Relaxed structures: P63/mmc BaNiO3(10-10) on P42/mnm TiO2(101)

1 cell of BaNiO3(10-10) on 1 of TiO2(101), with [0001] along [010]; the film is strained by −2.8% and −3.7% in the plane and +1.9% along its normal. The learned potential PET-MAD placed the film on the substrate, for up to three pairs of terminations. DFT then relaxed up to 6 Å on each side of the interface, with the rest of the substrate held and the rest of the film rigid, and the same atoms of each slab alone.

The strained slab of P63/mmc BaNiO3(10-10) alone (10 Ba, 10 Ni and 30 O atoms), relaxed in r2SCAN+rVV10:
50
Lattice="4.5875 0 0 0 5.4581 0 0 0 36" pbc="T T F"
O 2.153 2.594 6.624
Ba 2.153 5.324 6.587
O 4.447 1.325 7.341
O 4.447 3.863 7.341
Ni 1.001 2.594 8.048
Ni 3.305 2.594 8.048
O 2.154 1.337 8.787
O 2.154 3.851 8.787
O 4.447 2.594 9.525
Ba 4.448 5.323 9.769
Ba 2.155 2.594 11.368
O 2.156 5.323 11.591
O 4.45 1.11 12.307
O 4.449 4.076 12.311
Ni 1.009 5.323 13.049
Ni 3.302 5.323 13.048
O 2.156 1.11 13.787
O 2.155 4.079 13.789
O 4.449 5.324 14.505
Ba 4.45 2.594 14.704
Ba 2.156 5.323 16.349
O 2.156 2.594 16.547
O 4.449 1.347 17.266
O 4.45 3.839 17.262
Ni 1.009 2.594 18.004
Ni 3.302 2.594 18.003
O 2.155 1.349 18.744
O 2.156 3.839 18.742
O 4.449 2.595 19.46
Ba 4.45 5.323 19.659
Ba 2.156 2.594 21.304
O 2.156 5.323 21.502
O 4.45 1.11 22.218
O 4.449 4.076 22.221
Ni 1.009 5.323 22.959
Ni 3.302 5.323 22.958
O 2.156 1.11 23.697
O 2.155 4.079 23.7
O 4.449 5.324 24.415
Ba 4.45 2.594 24.614
Ba 2.155 5.324 26.232
O 2.157 2.596 26.474
O 4.45 1.325 27.219
O 4.452 3.863 27.217
Ni 1.014 2.595 27.961
Ni 3.297 2.595 27.961
O 2.155 1.312 28.665
O 2.157 3.877 28.666
O 4.449 2.596 29.396
Ba 4.449 5.327 29.425
